Relaxed structures from a DFT study of these cases:
- the Mg-B pair (Mg on Cu's site and interstitial B) in Cu (Fm-3m); 108-site supercell
- Mg on Cu's site in Cu (Fm-3m); 108-site supercell
- interstitial B in Cu (Fm-3m); 108-site supercell

They can include metastable forms, forms that only their symmetry keeps from distorting, and reference structures, such as a clean host or a free molecule. Many lattices were held, and may come from another functional. Learned potentials proposed many of the starting structures, and made any amorphous part.

A supercell with Mg in place of Cu (107 Cu and 1 Mg atoms), relaxed in r2SCAN:
108
Lattice="0 0 10.7158 10.7158 0 0 0 10.7158 0" pbc="T T T"
Cu 3.582 0 0
Mg 7.144 0 0
Cu 10.706 0 0
Cu 1.786 1.785 0
Cu 5.32 1.823 0
Cu 8.967 1.823 0
Cu 0.015 3.587 0
Cu 3.557 3.587 0
Cu 7.144 3.562 0
Cu 1.786 5.358 0
Cu 5.359 5.358 0
Cu 8.929 5.358 0
Cu 0.015 7.129 0
Cu 3.557 7.129 0
Cu 7.144 7.154 0
Cu 1.786 8.931 0
Cu 5.32 8.892 0
Cu 8.967 8.892 0
Cu 1.786 0 1.785
Cu 5.32 0 1.823
Cu 8.967 0 1.823
Cu 0.009 1.792 1.792
Cu 3.563 1.792 1.792
Cu 7.144 1.823 1.823
Cu 1.786 3.576 1.79
Cu 5.351 3.581 1.792
Cu 8.936 3.581 1.792
Cu 0.004 5.358 1.79
Cu 3.568 5.358 1.79
Cu 7.144 5.358 1.785
Cu 1.786 7.14 1.79
Cu 5.351 7.135 1.792
Cu 8.936 7.135 1.792
Cu 0.009 8.923 1.792
Cu 3.563 8.923 1.792
Cu 7.144 8.892 1.823
Cu 0.015 0 3.587
Cu 3.557 0 3.587
Cu 7.144 0 3.562
Cu 1.786 1.79 3.576
Cu 5.351 1.792 3.581
Cu 8.936 1.792 3.581
Cu 0.004 3.576 3.576
Cu 3.568 3.576 3.576
Cu 7.144 3.587 3.587
Cu 1.786 5.358 3.575
Cu 5.354 5.358 3.576
Cu 8.934 5.358 3.576
Cu 0.004 7.14 3.576
Cu 3.568 7.14 3.576
Cu 7.144 7.129 3.587
Cu 1.786 8.926 3.576
Cu 5.351 8.923 3.581
Cu 8.936 8.923 3.581
Cu 1.786 0 5.358
Cu 5.359 0 5.358
Cu 8.929 0 5.358
Cu 0.004 1.79 5.358
Cu 3.568 1.79 5.358
Cu 7.144 1.785 5.358
Cu 1.786 3.575 5.358
Cu 5.354 3.576 5.358
Cu 8.934 3.576 5.358
Cu 0.003 5.358 5.358
Cu 3.569 5.358 5.358
Cu 7.144 5.358 5.358
Cu 1.786 7.141 5.358
Cu 5.354 7.14 5.358
Cu 8.934 7.14 5.358
Cu 0.004 8.926 5.358
Cu 3.568 8.926 5.358
Cu 7.144 8.931 5.358
Cu 0.015 0 7.129
Cu 3.557 0 7.129
Cu 1.786 1.79 7.14
Cu 5.351 1.792 7.135
Cu 8.936 1.792 7.135
Cu 0.004 3.576 7.14
Cu 3.568 3.576 7.14
Cu 7.144 3.587 7.129
Cu 1.786 5.358 7.141
Cu 5.354 5.358 7.14
Cu 8.934 5.358 7.14
Cu 0.004 7.14 7.14
Cu 3.568 7.14 7.14
Cu 7.144 7.129 7.129
Cu 1.786 8.926 7.14
Cu 5.351 8.923 7.135
Cu 8.936 8.923 7.135
Cu 7.144 0 7.154
Cu 1.786 0 8.931
Cu 5.32 0 8.892
Cu 8.967 0 8.892
Cu 0.009 1.792 8.923
Cu 3.563 1.792 8.923
Cu 7.144 1.823 8.892
Cu 1.786 3.576 8.926
Cu 5.351 3.581 8.923
Cu 8.936 3.581 8.923
Cu 0.004 5.358 8.926
Cu 3.568 5.358 8.926
Cu 7.144 5.358 8.931
Cu 1.786 7.14 8.926
Cu 5.351 7.135 8.923
Cu 8.936 7.135 8.923
Cu 0.009 8.923 8.923
Cu 3.563 8.923 8.923
Cu 7.144 8.892 8.892

A supercell with Mg in place of Cu and interstitial B (1 B, 107 Cu and 1 Mg atoms), relaxed in r2SCAN:
109
Lattice="0 0 10.7158 10.7158 0 0 0 10.7158 0" pbc="T T T"
Cu 1.786 5.358 0.002
Cu 1.786 0 1.78
Cu 5.221 0 1.754
Cu 9.066 0 1.754
Cu 0.024 1.809 1.787
Cu 3.548 1.809 1.787
Cu 7.144 1.923 1.754
Cu 1.786 3.584 1.795
Cu 5.335 3.596 1.787
Cu 8.953 3.596 1.787
Cu 0.012 5.358 1.795
Cu 3.56 5.358 1.795
Cu 7.144 5.358 1.78
Cu 1.786 7.132 1.795
Cu 5.335 7.12 1.787
Cu 8.953 7.12 1.787
Cu 7.144 8.793 1.754
Cu 0.024 8.907 1.787
Cu 3.548 8.907 1.787
B 7.144 0 2.127
Cu 0.024 0 3.593
Cu 3.548 0 3.593
Cu 1.786 1.797 3.576
Cu 5.375 1.769 3.586
Cu 8.912 1.769 3.586
Cu 3.576 3.568 3.573
Cu 7.144 3.595 3.593
Cu 10.712 3.568 3.573
Cu 1.786 5.358 3.577
Cu 5.347 5.358 3.576
Cu 8.941 5.358 3.576
Cu 3.576 7.147 3.573
Cu 7.144 7.12 3.593
Cu 10.712 7.147 3.573
Cu 1.786 8.919 3.576
Cu 5.375 8.947 3.586
Cu 8.912 8.947 3.586
Cu 7.144 0 3.999
Cu 1.786 3.581 5.349
Cu 0.01 5.358 5.349
Cu 3.562 5.358 5.349
Cu 1.786 7.134 5.349
Cu 1.786 0 5.355
Cu 0.013 1.8 5.354
Cu 3.559 1.8 5.354
Cu 5.344 3.585 5.354
Cu 8.944 3.585 5.354
Cu 7.144 5.358 5.355
Cu 5.344 7.131 5.354
Cu 8.944 7.131 5.354
Cu 0.013 8.916 5.354
Cu 3.559 8.916 5.354
Cu 5.276 0 5.451
Cu 9.012 0 5.451
Cu 7.144 1.868 5.451
Cu 7.144 8.848 5.451
Cu 0.055 0 7.144
Cu 3.517 0 7.144
Cu 1.786 1.807 7.134
Cu 5.325 1.819 7.149
Cu 8.963 1.819 7.149
Cu 0.016 3.588 7.133
Cu 3.556 3.588 7.133
Cu 7.144 3.627 7.144
Cu 1.786 5.358 7.131
Cu 5.337 5.358 7.134
Cu 8.951 5.358 7.134
Cu 0.016 7.128 7.133
Cu 3.556 7.128 7.133
Cu 7.144 7.089 7.144
Cu 1.786 8.909 7.134
Cu 5.325 8.897 7.149
Cu 8.963 8.897 7.149
Cu 7.144 0 7.152
Cu 1.786 0 8.924
Cu 5.288 0 8.864
Cu 9 0 8.864
Cu 0.025 1.807 8.917
Cu 3.547 1.807 8.917
Cu 7.144 1.856 8.864
Cu 1.786 3.588 8.921
Cu 5.337 3.597 8.917
Cu 8.951 3.597 8.917
Cu 0.016 5.358 8.921
Cu 3.555 5.358 8.921
Cu 7.144 5.358 8.924
Cu 1.786 7.127 8.921
Cu 5.337 7.119 8.917
Cu 8.951 7.119 8.917
Cu 0.025 8.909 8.917
Cu 3.547 8.909 8.917
Cu 7.144 8.86 8.864
Mg 7.144 0 10.576
Cu 0.026 0 10.682
Cu 3.546 0 10.682
Cu 1.786 1.801 10.707
Cu 5.303 1.841 10.683
Cu 8.985 1.841 10.683
Cu 0.025 3.597 10.714
Cu 3.547 3.597 10.714
Cu 7.144 3.598 10.682
Cu 5.343 5.358 10.707
Cu 8.945 5.358 10.707
Cu 0.025 7.119 10.714
Cu 3.547 7.119 10.714
Cu 7.144 7.118 10.682
Cu 1.786 8.915 10.707
Cu 5.303 8.875 10.683
Cu 8.985 8.875 10.683

A supercell with Mg in place of Cu and interstitial B (1 B, 107 Cu and 1 Mg atoms), relaxed in r2SCAN:
109
Lattice="0 0 10.7158 10.7158 0 0 0 10.7158 0" pbc="T T T"
Cu 5.331 1.813 0
Mg 7.178 10.682 0.034
B 8.849 9.01 1.706
Cu 1.805 0.021 1.785
Cu 5.29 0.023 1.825
Cu 0.056 1.845 1.794
Cu 3.562 1.806 1.79
Cu 7.121 1.854 1.825
Cu 1.804 3.583 1.788
Cu 5.338 3.582 1.79
Cu 8.938 3.584 1.794
Cu 0.024 5.337 1.79
Cu 3.561 5.34 1.788
Cu 7.123 5.338 1.785
Cu 8.936 7.036 1.792
Cu 1.807 7.12 1.79
Cu 5.299 7.088 1.794
Cu 0.108 8.924 1.792
Cu 3.56 8.922 1.794
Cu 9.006 0.218 1.862
Cu 6.926 8.854 1.862
Cu 0.036 0.018 3.607
Cu 3.553 0.015 3.6
Cu 7.133 0.011 3.567
Cu 1.796 1.801 3.585
Cu 5.345 1.799 3.586
Cu 8.938 1.845 3.628
Cu 0.019 3.583 3.591
Cu 3.569 3.575 3.585
Cu 7.129 3.591 3.6
Cu 5.343 5.347 3.585
Cu 8.933 5.337 3.596
Cu 1.792 5.352 3.581
Cu 0.016 7.128 3.588
Cu 3.561 7.125 3.591
Cu 7.126 7.108 3.607
Cu 1.807 8.926 3.596
Cu 5.299 8.922 3.628
Cu 8.936 8.924 3.68
Cu 1.795 0.009 5.367
Cu 5.353 0.009 5.364
Cu 8.929 0.021 5.377
Cu 0.013 1.801 5.368
Cu 3.571 1.797 5.367
Cu 7.135 1.791 5.364
Cu 1.794 3.575 5.366
Cu 5.347 3.573 5.367
Cu 8.931 3.583 5.376
Cu 3.569 5.349 5.366
Cu 7.135 5.349 5.367
Cu 0.01 5.352 5.363
Cu 1.792 7.134 5.363
Cu 5.343 7.131 5.368
Cu 8.933 7.12 5.379
Cu 0.024 8.926 5.379
Cu 3.561 8.928 5.376
Cu 7.123 8.931 5.377
Cu 0.028 0.015 7.125
Cu 3.564 0.012 7.136
Cu 1.795 1.797 7.143
Cu 5.35 1.794 7.143
Cu 8.934 1.806 7.134
Cu 0.013 3.575 7.141
Cu 3.572 3.572 7.144
Cu 7.132 3.58 7.136
Cu 1.794 5.349 7.14
Cu 5.347 5.349 7.143
Cu 8.931 5.34 7.133
Cu 0.019 7.125 7.133
Cu 3.569 7.131 7.141
Cu 7.129 7.116 7.125
Cu 1.804 8.928 7.133
Cu 5.338 8.925 7.134
Cu 8.938 8.922 7.132
Cu 7.133 0.01 7.15
Cu 1.792 0.009 8.925
Cu 5.331 0 8.903
Cu 8.969 0.023 8.862
Cu 0.014 1.799 8.917
Cu 3.571 1.794 8.922
Cu 7.144 1.813 8.903
Cu 1.795 3.573 8.919
Cu 5.35 3.573 8.922
Cu 8.934 3.582 8.91
Cu 0.013 5.347 8.915
Cu 3.571 5.349 8.919
Cu 7.135 5.352 8.925
Cu 1.796 7.131 8.915
Cu 5.345 7.13 8.917
Cu 8.938 7.088 8.871
Cu 0.056 8.922 8.871
Cu 3.562 8.925 8.91
Cu 7.121 8.89 8.862
Cu 9.006 8.854 10.498
Cu 3.579 0.01 10.705
Cu 10.711 0.011 10.705
Cu 1.792 1.791 10.707
Cu 8.969 1.854 10.693
Cu 0.028 3.591 10.701
Cu 3.564 3.58 10.704
Cu 7.133 3.565 10.705
Cu 1.795 5.349 10.707
Cu 8.929 5.338 10.695
Cu 5.353 5.352 10.707
Cu 0.036 7.108 10.698
Cu 3.553 7.116 10.701
Cu 7.133 7.148 10.705
Cu 1.805 8.931 10.695
Cu 5.29 8.89 10.693

A supercell with Mg in place of Cu and interstitial B (1 B, 107 Cu and 1 Mg atoms), relaxed in r2SCAN:
109
Lattice="0 0 10.7158 10.7158 0 0 0 10.7158 0" pbc="T T T"
Mg 7.161 0 0.032
Cu 10.663 0 0.034
Cu 1.779 1.789 0.005
Cu 5.332 1.835 0.015
Cu 8.961 1.837 0.014
Cu 0.011 3.592 0.007
Cu 3.56 3.613 0.025
Cu 7.148 3.568 0.007
Cu 1.776 5.358 0.012
Cu 5.372 5.358 0.014
Cu 8.93 5.358 0.01
Cu 0.011 7.124 0.007
Cu 3.56 7.103 0.025
Cu 7.148 7.148 0.007
Cu 1.779 8.927 0.005
Cu 5.332 8.881 0.015
Cu 8.961 8.879 0.014
Cu 3.595 0 0.168
Cu 1.76 0 1.815
Cu 8.963 0 1.841
Cu 0.005 1.799 1.797
Cu 3.566 1.818 1.826
Cu 7.147 1.831 1.831
Cu 1.783 3.578 1.793
Cu 5.358 3.589 1.801
Cu 8.939 3.588 1.797
Cu 0.003 5.358 1.793
Cu 3.568 5.358 1.804
Cu 7.152 5.358 1.79
Cu 1.783 7.138 1.793
Cu 5.358 7.127 1.801
Cu 8.939 7.128 1.797
Cu 0.005 8.917 1.797
Cu 3.566 8.898 1.826
Cu 7.147 8.885 1.831
Cu 5.351 0 1.872
Cu 0.004 0 3.587
Cu 3.555 0 3.594
Cu 7.16 0 3.568
Cu 1.775 1.802 3.578
Cu 5.364 1.81 3.588
Cu 8.939 1.805 3.579
Cu 0.002 3.582 3.573
Cu 3.568 3.59 3.578
Cu 7.153 3.596 3.585
Cu 1.778 5.358 3.574
Cu 5.365 5.358 3.575
Cu 8.94 5.358 3.573
Cu 0.002 7.134 3.573
Cu 3.568 7.126 3.578
Cu 7.153 7.12 3.585
Cu 1.775 8.914 3.578
Cu 5.364 8.906 3.588
Cu 8.939 8.911 3.579
Cu 1.761 0 5.338
Cu 5.385 0 5.33
Cu 8.929 0 5.338
Cu 3.567 1.816 5.335
Cu 7.153 1.797 5.348
Cu 8.938 3.584 5.35
Cu 3.568 5.358 5.344
Cu 8.938 7.132 5.35
Cu 3.567 8.9 5.335
Cu 7.153 8.919 5.348
Cu 10.714 1.798 5.352
Cu 1.779 3.58 5.355
Cu 5.362 3.587 5.35
Cu 0 5.358 5.351
Cu 7.155 5.358 5.351
Cu 1.779 7.136 5.355
Cu 5.362 7.128 5.35
Cu 10.714 8.918 5.352
Cu 3.569 0 6.996
Cu 7.177 0 7.114
Cu 10.688 0 7.095
Cu 1.773 1.798 7.135
Cu 5.367 1.813 7.115
Cu 8.933 1.808 7.12
Cu 3.569 3.606 7.114
Cu 7.152 3.593 7.122
Cu 10.713 3.583 7.134
Cu 1.773 5.358 7.13
Cu 5.369 5.358 7.126
Cu 8.935 5.358 7.131
Cu 3.569 7.109 7.114
Cu 7.152 7.123 7.122
Cu 10.713 7.133 7.134
Cu 1.773 8.918 7.135
Cu 5.367 8.903 7.115
Cu 8.933 8.908 7.12
Cu 1.587 0 8.93
B 3.514 0 8.947
Cu 5.463 0 8.857
Cu 8.964 0 8.892
Cu 7.165 1.836 8.893
Cu 10.682 1.828 8.923
Cu 3.576 1.943 8.92
Cu 1.762 3.603 8.926
Cu 5.381 3.611 8.923
Cu 8.93 3.595 8.924
Cu 3.57 5.358 8.926
Cu 7.158 5.358 8.931
Cu 10.706 5.358 8.927
Cu 1.762 7.113 8.926
Cu 5.381 7.104 8.923
Cu 8.93 7.12 8.924
Cu 3.576 8.773 8.92
Cu 7.165 8.88 8.893
Cu 10.682 8.888 8.923
